Relaxed crystal structures

Ba4MnTaO8 (Cmmm), relaxed in r2SCAN+U:
{"group": "Cmmm", "cell": {"a": 5.822, "b": 13.143, "c": 5.809}, "sites": [["Ba", "4i", 0, 0.354, 0], ["Ba", "4j", 0, 0.1431, 0.5], ["Mn", "2a", 0, 0, 0], ["Ta", "2c", 0.5, 0, 0.5], ["O", "4i", 0, 0.1477, 0], ["O", "4j", 0, 0.3464, 0.5], ["O", "8o", 0.2592, 0, 0.2583]]}

BaMn3O4 (I-42m), relaxed in r2SCAN+U:
{"group": "I-42m", "cell": {"a": 5.417, "c": 8.126}, "sites": [["Ba", "2b", 0, 0, 0.5], ["Mn", "2a", 0, 0, 0], ["Mn", "4d", 0, 0.5, 0.25], ["O", "8i", 0.2086, 0.2086, 0.1574]]}

MnO (Amm2), relaxed in r2SCAN+U:
{"group": "Amm2", "cell": {"a": 3.24, "b": 21.272, "c": 5.337}, "sites": [["Mn", "2b", 0.5, 0, 0.992], ["Mn", "4d", 0, 0.0643, 0.5156], ["Mn", "4d", 0, 0.1517, 0.0092], ["Mn", "4e", 0.5, 0.2058, 0.5112], ["O", "2b", 0.5, 0, 0.409], ["O", "4d", 0, 0.0628, 0.894], ["O", "4d", 0, 0.153, 0.3971], ["O", "4e", 0.5, 0.2044, 0.8964]]}

BaMn5O6 (C2), relaxed in r2SCAN+U:
{"group": "C2", "cell": {"a": 10.624, "b": 4.957, "c": 6.871, "beta": 104.52}, "sites": [["Ba", "2a", 0, 0, 0], ["Mn", "4c", 0.1768, 0.4768, 0.3474], ["Mn", "4c", 0.1686, 0.4889, 0.8139], ["Mn", "2b", 0, -0.0402, 0.5], ["O", "4c", 0.2023, 0.2939, 0.0925], ["O", "4c", 0.993, 0.6823, 0.7187], ["O", "4c", 0.3394, 0.7179, 0.4214]]}

BaMn3O4 (Pmn21), relaxed in r2SCAN+U:
{"group": "Pmn2_1", "cell": {"a": 7.345, "b": 5.89, "c": 5.696}, "sites": [["Ba", "2a", 0, 0.811, 0], ["Mn", "2a", 0, 0.2054, 0.5112], ["Mn", "4b", 0.2532, 0.3224, -0.0007], ["O", "4b", 0.2909, 0.6339, 0.8496], ["O", "2a", 0, 0.2347, 0.8702], ["O", "2a", 0, 0.8527, 0.4728]]}

BaMn3O4 (Pmn21), relaxed in PBE+U:
{"group": "Pmn2_1", "cell": {"a": 7.33, "b": 6.127, "c": 5.767}, "sites": [["Ba", "2a", 0, 0.8286, 0], ["Mn", "2a", 0, 0.1988, 0.5111], ["Mn", "4b", 0.2529, 0.333, 1.0042], ["O", "4b", 0.2851, 0.6395, 0.859], ["O", "2a", 0, 0.2291, 0.8708], ["O", "2a", 0, 0.8522, 0.4673]]}

BaMn5O6 (P31m), relaxed in r2SCAN+U:
{"group": "P31m", "cell": {"a": 6.033, "c": 5.606}, "sites": [["Ba", "1a", 0, 0, 0], ["Mn", "2b", "1/3", "2/3", 0.0192], ["Mn", "3c", 0.3506, 0, 0.5159], ["O", "1a", 0, 0, 0.4822], ["O", "2b", "1/3", "2/3", 0.3855], ["O", "3c", 0.4049, 0, 0.873]]}
